Relaxed structures: Fm-3m Xe(111) on P21/c TaON(100)

5 cells of Xe(111) on 3 of TaON(100), with [1-21] along [011]; the film is strained by +0.5% and −4.2% in the plane and +1.1% along its normal. The learned potential PET-MAD placed the film on the substrate, for up to three pairs of terminations. DFT then relaxed up to 6 Å on each side of the interface, with the rest of the substrate held and the rest of the film rigid, and the same atoms of each slab alone.

The interface (N48O48Ta48Xe30), relaxed in r2SCAN+rVV10:
174
Lattice="5.0313 5.1739 0 -10.0627 5.1739 0 0 0 53.76" pbc="T T F"
O -3.683 2.797 6.882
O 1.349 2.797 6.882
O -8.894 5.383 6.883
O -3.862 5.383 6.883
O 1.169 5.383 6.883
O -3.683 7.971 6.882
Ta -4.674 3.987 8.028
Ta 0.358 3.987 8.028
Ta -7.905 6.575 8.025
Ta -2.874 6.575 8.025
Ta 2.157 6.575 8.025
Ta -4.674 9.161 8.028
N -1.252 2.757 8.618
N -6.296 5.346 8.616
N -1.265 5.346 8.616
N 3.767 5.346 8.616
N -6.283 7.931 8.618
N -1.252 7.931 8.618
N -3.812 2.645 9.37
N 1.22 2.645 9.37
N -8.768 5.233 9.37
N -3.737 5.233 9.37
N 1.295 5.233 9.37
N -3.812 7.819 9.37
Ta -0.277 1.399 9.984
Ta -7.27 3.986 9.982
Ta -2.238 3.986 9.982
Ta 2.793 3.986 9.982
Ta -5.309 6.573 9.984
Ta -0.277 6.573 9.984
O -1.636 2.288 11.11
O -5.911 4.876 11.109
O -0.88 4.875 11.109
O 4.152 4.875 11.109
O -6.667 7.462 11.11
O -1.636 7.462 11.11
O 0.857 1.373 11.763
O -3.372 3.96 11.762
O 1.659 3.96 11.762
O -4.174 6.547 11.763
O 0.858 6.547 11.763
O -3.372 9.134 11.762
Ta -2.74 2.242 12.867
Ta -4.807 4.829 12.867
Ta 0.225 4.829 12.867
Ta -7.772 7.416 12.867
Ta -2.74 7.416 12.867
Ta -4.807 10.003 12.867
N -1.29 0.995 13.598
N -6.257 3.582 13.598
N -1.226 3.582 13.598
N -6.321 6.169 13.598
N -1.29 6.169 13.598
N -6.257 8.756 13.598
N -3.805 3.473 14.157
N 1.226 3.473 14.157
N -8.773 6.06 14.157
N -3.742 6.06 14.157
N 1.29 6.06 14.157
N -3.805 8.647 14.157
Ta -0.225 2.226 14.889
Ta -7.322 4.813 14.889
Ta -2.291 4.813 14.889
Ta 2.74 4.813 14.889
Ta -5.256 7.4 14.889
Ta -0.225 7.4 14.889
O -0.864 0.496 16.013
O -1.652 3.083 16.013
O -5.895 5.67 16.013
O -0.864 5.67 16.013
O -6.683 8.257 16.013
O -1.652 8.257 16.013
O -4.168 2.208 16.631
O 0.864 2.208 16.631
O -8.411 4.795 16.631
O -3.379 4.795 16.631
O 1.652 4.795 16.631
O -4.168 7.382 16.631
Ta 0.225 0.478 17.755
Ta -2.74 3.065 17.755
Ta 2.291 3.065 17.755
Ta -4.807 5.652 17.755
Ta 0.225 5.652 17.755
Ta -2.74 8.239 17.755
N -1.29 1.818 18.486
N -6.257 4.405 18.486
N -1.226 4.405 18.486
N 3.805 4.405 18.486
N -6.321 6.992 18.486
N -1.29 6.992 18.486
N 1.29 1.709 19.045
N -3.805 4.296 19.045
N 1.226 4.296 19.045
N -3.742 6.883 19.045
N 1.29 6.883 19.045
N -3.805 9.47 19.045
Ta -5.256 3.049 19.776
Ta -0.225 3.049 19.776
Ta -7.322 5.636 19.776
Ta -2.291 5.636 19.776
Ta 2.74 5.636 19.776
Ta -5.256 8.223 19.776
O -0.853 1.32 20.888
O -6.693 3.909 20.888
O -1.66 3.907 20.888
O 3.369 3.907 20.888
O -5.884 6.492 20.888
O -0.853 6.494 20.887
O -4.152 3.021 21.53
O 0.877 3.019 21.531
O -8.422 5.606 21.532
O -3.392 5.605 21.53
O 1.638 5.604 21.53
O -4.153 8.195 21.53
Ta 0.268 1.305 22.654
Ta -2.78 3.89 22.655
Ta 2.248 3.891 22.654
Ta -4.765 6.476 22.651
Ta 0.268 6.479 22.653
Ta -2.779 9.065 22.654
N -1.282 2.652 23.274
N -6.256 5.234 23.276
N -1.222 5.234 23.266
N 3.804 5.236 23.265
N -6.319 7.822 23.266
N -1.283 7.828 23.268
N -3.742 2.544 24.017
N 1.288 2.543 24.022
N -8.832 5.133 24.022
N -3.802 5.133 24.016
N 1.231 5.134 24.019
N -3.747 7.718 24.017
Ta -2.156 1.335 24.615
Ta -5.384 3.922 24.627
Ta -0.355 3.923 24.626
Ta -7.188 6.508 24.616
Ta -2.16 6.509 24.605
Ta -5.389 9.095 24.61
O -1.436 5.031 25.735
O 3.622 5.03 25.74
O -6.134 7.62 25.745
O -1.101 7.608 25.74
O -1.099 2.439 25.75
O -6.446 5.03 25.754
Xe -3.528 3.609 27.971
Xe 0.957 4.485 28.08
Xe -0.177 0.497 28.842
Xe -2.349 7.633 28.873
Xe -6.289 6.612 29.071
Xe 2.392 6.379 32.165
Xe -1.594 5.291 32.298
Xe 1.407 2.251 32.419
Xe -5.593 4.248 32.388
Xe -4.608 8.467 32.447
Xe -0.913 2.971 35.927
Xe 3.113 4.006 35.927
Xe -7.957 5.041 35.927
Xe -3.931 6.076 35.927
Xe 0.094 7.11 35.927
Xe -0.242 0.557 39.499
Xe -3.261 3.661 39.499
Xe 0.765 4.696 39.499
Xe -6.279 6.766 39.499
Xe -2.254 7.8 39.499
Xe 1.427 2.356 43.145
Xe -5.617 4.425 43.145
Xe -1.592 5.46 43.145
Xe 2.433 6.495 43.145
Xe -4.61 8.565 43.145
Xe -0.923 3.058 46.763
Xe 3.102 4.092 46.763
Xe -7.967 5.127 46.763
Xe -3.942 6.162 46.763
Xe 0.083 7.197 46.763

The strained slab of Fm-3m Xe(111) alone (Xe30), relaxed in r2SCAN+rVV10:
30
Lattice="5.0313 5.1739 0 -10.0627 5.1739 0 0 0 32" pbc="T T F"
Xe -0.264 0.404 6.967
Xe -3.283 3.508 6.962
Xe 0.742 4.543 6.965
Xe -6.302 6.615 6.969
Xe -2.278 7.651 6.962
Xe 1.415 2.196 10.583
Xe -5.629 4.266 10.581
Xe -1.603 5.3 10.581
Xe 2.422 6.337 10.582
Xe -4.623 8.407 10.585
Xe -0.905 2.995 14.203
Xe 3.12 4.03 14.203
Xe -7.949 5.064 14.203
Xe -3.924 6.099 14.203
Xe 0.101 7.134 14.203
Xe -0.234 0.58 17.775
Xe -3.253 3.685 17.775
Xe 0.772 4.719 17.775
Xe -6.272 6.789 17.775
Xe -2.247 7.824 17.775
Xe -2.591 1.345 21.421
Xe 1.435 2.379 21.421
Xe -5.609 4.449 21.421
Xe -1.584 5.484 21.421
Xe -4.603 8.588 21.421
Xe -0.916 3.081 25.038
Xe 3.109 4.116 25.038
Xe -7.96 5.151 25.038
Xe -3.935 6.185 25.038
Xe 0.09 7.22 25.038
